Relaxed surfaces of Th3NiN2 (Cmcm)

Miller indices refer to the conventional cell with roughly a = 3.7 Å, b = 32.7 Å, c = 3.7 Å. A slab's termination, or an adsorbate's site, needn't be the most stable one. Unless it was free, the lattice is the bulk crystal's, which may come from another functional.

A (010) slab (4 N, 2 Ni and 6 Th atoms), relaxed in r2SCAN with the first 4 atoms held:
12
Lattice="3.677 0 0 0 3.6868 0 0 0 29.4663" pbc="T T F"
Th 1.838 0.922 13.963
N 0 2.765 14.018
N 1.838 0.922 16.497
Th 0 2.765 16.52
Th 0 0.922 8.047
Ni 1.838 2.765 8.574
Ni 1.838 0.922 10.35
Th 0 2.765 11.462
Th 1.838 0.922 19.037
N 0 2.765 19.244
N 1.838 0.922 21.567
Th 0 2.765 21.597

A (111) slab (16 N, 8 Ni and 24 Th atoms), relaxed in r2SCAN:
48
Lattice="5.207 0 0 1.2983 16.4147 0 0 0 24.5738" pbc="T T F"
Th 3.214 1.998 7.784
Ni 0.621 1.222 7.857
N 3.26 4.463 8.248
Th 0.637 4.496 8.259
Th 3.248 6.98 8.437
N 0.636 7.009 8.49
Th 5.85 9.569 8.591
N 3.256 9.582 8.697
Th 5.825 14.759 8.736
Ni 3.167 15.563 8.722
Th 3.248 12.106 8.765
N 5.834 12.055 8.825
Ni 3.257 0.761 10.225
Th 0.653 1.619 10.473
N 0.632 4.249 10.569
N 3.256 6.828 10.738
Th 3.25 4.188 10.795
N 5.858 9.411 10.886
Th 0.652 6.783 10.989
N 3.253 11.978 11.066
Th 3.258 9.402 11.175
Th 5.862 12.005 11.341
Th 3.267 14.58 11.445
Ni 5.87 15.401 11.452
Ni 0.649 0.601 13.122
Th 3.252 1.422 13.129
Th 0.657 3.996 13.232
Th 3.262 6.6 13.399
N 3.266 4.024 13.507
Th 5.867 9.219 13.585
N 0.661 6.591 13.688
N 3.264 9.173 13.836
Th 3.269 11.813 13.779
N 5.887 11.752 14.005
Th 5.867 14.383 14.101
Ni 3.262 15.241 14.349
N 0.686 3.947 15.749
Th 0.694 1.243 15.838
Th 3.271 3.896 15.809
Ni 3.352 0.439 15.852
N 3.263 6.42 15.877
Th 0.669 6.433 15.983
Th 3.272 9.022 16.137
N 5.883 8.993 16.084
N 3.26 11.539 16.326
Th 5.882 11.506 16.315
Ni 5.898 14.779 16.717
Th 3.305 14.004 16.789

A (101) slab (32 N, 16 Ni and 48 Th atoms), relaxed in r2SCAN:
96
Lattice="5.207 0 0 0 32.726 0 0 0 24.7322" pbc="T T F"
Th 3.201 1.883 7.737
Th 0.598 14.48 7.737
Ni 0.607 1.141 7.871
Ni 3.21 15.222 7.871
Th 0.62 4.406 8.063
N 3.244 4.36 8.077
N 0.617 6.926 8.14
Th 3.228 6.9 8.079
N 3.221 9.437 8.14
Th 0.624 9.463 8.079
N 0.641 12.003 8.077
Th 3.224 11.957 8.063
Ni 4.485 17.216 8.846
Ni 1.881 31.873 8.846
Th 1.94 18.052 8.913
Th 4.544 31.037 8.913
Th 4.572 20.699 9.096
N 1.948 20.759 9.138
Th 1.969 23.233 9.089
Th 4.572 25.856 9.089
N 4.552 28.33 9.138
Th 1.968 28.39 9.096
N 4.582 23.212 9.179
N 1.979 25.877 9.179
Ni 3.257 0.844 10.261
Ni 0.653 15.519 10.261
N 0.617 4.316 10.376
N 3.237 6.893 10.392
N 0.634 9.47 10.392
N 3.22 12.047 10.376
Th 0.646 1.687 10.469
Th 3.25 14.676 10.469
Th 3.236 4.277 10.626
Th 0.632 12.086 10.626
Th 0.633 6.87 10.652
Th 3.237 9.493 10.652
N 4.576 20.674 11.409
N 1.974 23.248 11.383
N 4.578 25.841 11.383
N 1.972 28.415 11.409
Ni 1.973 17.213 11.578
Th 4.584 18.057 11.602
Th 1.98 31.032 11.602
Ni 4.576 31.876 11.578
Th 1.977 20.619 11.661
Th 4.582 23.233 11.662
Th 1.978 25.856 11.662
Th 4.58 28.47 11.661
Th 3.241 1.694 13.131
Th 0.641 4.256 13.071
Th 3.243 6.87 13.07
Th 0.639 9.493 13.07
Th 3.244 12.107 13.071
Th 0.637 14.669 13.131
Ni 0.645 0.85 13.154
Ni 3.248 15.513 13.154
N 3.249 4.311 13.324
N 0.643 6.885 13.349
N 3.247 9.478 13.349
N 0.645 12.052 13.324
Th 4.589 20.64 14.106
Th 1.984 23.233 14.08
Th 4.588 25.856 14.08
Th 1.985 28.449 14.106
Th 1.971 18.05 14.263
N 4.587 23.256 14.34
N 1.984 25.833 14.34
Th 4.575 31.039 14.263
N 2.001 20.679 14.356
N 4.604 28.41 14.356
Ni 4.568 17.207 14.471
Ni 1.964 31.882 14.471
Th 3.253 4.336 15.637
N 0.669 4.396 15.594
N 3.242 6.849 15.553
Th 0.649 6.87 15.643
N 0.639 9.514 15.553
Th 3.252 9.493 15.643
Th 0.649 12.027 15.637
N 3.273 11.967 15.594
Th 0.677 1.689 15.819
Th 3.281 14.674 15.819
Ni 3.34 0.853 15.886
Ni 0.736 15.51 15.886
N 2 23.289 16.593
N 4.604 25.8 16.593
N 4.58 20.723 16.655
Th 1.997 20.769 16.67
Th 4.597 23.263 16.653
Th 1.993 25.826 16.653
Th 4.601 28.32 16.67
N 1.977 28.366 16.655
Ni 2.011 17.504 16.861
Ni 4.614 31.585 16.861
Th 4.623 18.246 16.995
Th 2.02 30.843 16.995

A (131) slab (20 N, 10 Ni and 30 Th atoms), relaxed in r2SCAN with the first 22 atoms held:
60
Lattice="5.207 0 0 -1.3122 16.8226 0 0 0 28.3519" pbc="T T F"
Th 0.646 9.666 12.351
N 3.249 9.688 12.357
Ni 3.256 0.644 12.875
N 0.646 12.1 12.932
Th 3.249 12.153 12.945
Th 0.653 1.617 13.107
Th 0.646 14.601 13.529
N 0.653 4.119 13.704
Th 3.256 4.065 13.691
Ni 3.249 15.574 13.761
N 3.256 6.53 14.279
Th 0.653 6.552 14.285
N 0.653 9.084 14.889
Th 3.256 9.062 14.884
Ni 0.66 0.04 15.407
Th 0.653 11.548 15.477
N 3.256 11.495 15.464
Th 3.263 1.013 15.639
Th 3.256 13.996 16.061
Th 0.66 3.461 16.224
N 3.263 3.514 16.236
Ni 0.653 14.97 16.294
Ni 3.082 2.349 7.84
Th 0.543 3.079 7.889
Th 0.538 16.452 8.291
Ni 4.446 0.367 8.532
N 0.618 5.333 8.679
Th 3.214 5.373 8.808
N 3.257 7.787 9.264
Th 0.629 7.758 9.364
Th 3.239 10.23 9.924
N 0.634 10.279 9.853
Ni 0.742 1.342 10.257
N 3.203 12.637 10.445
Th 0.643 12.649 10.485
Th 3.299 2.183 10.577
Th 3.247 15.201 10.789
Ni 0.665 16.096 11.007
N 3.217 4.706 11.131
Th 0.63 4.664 11.223
N 0.634 7.168 11.739
Th 3.238 7.157 11.815
N 0.656 5.95 16.783
Th 3.262 5.962 16.757
Th 0.667 8.442 17.339
N 3.248 8.501 17.5
Th 3.265 11.004 18.002
Ni 1.988 16.316 18.063
Th 0.667 0.398 18.244
N 0.656 10.933 18.255
Th 3.272 2.946 18.636
Th 0.684 13.581 18.588
Ni 3.309 14.324 18.748
N 0.681 2.895 18.773
Th 0.669 5.301 19.157
N 3.275 5.261 19.3
Th 3.276 7.745 19.803
N 0.671 8.073 19.84
N 3.501 10.005 20.219
Th 0.566 10.239 20.458
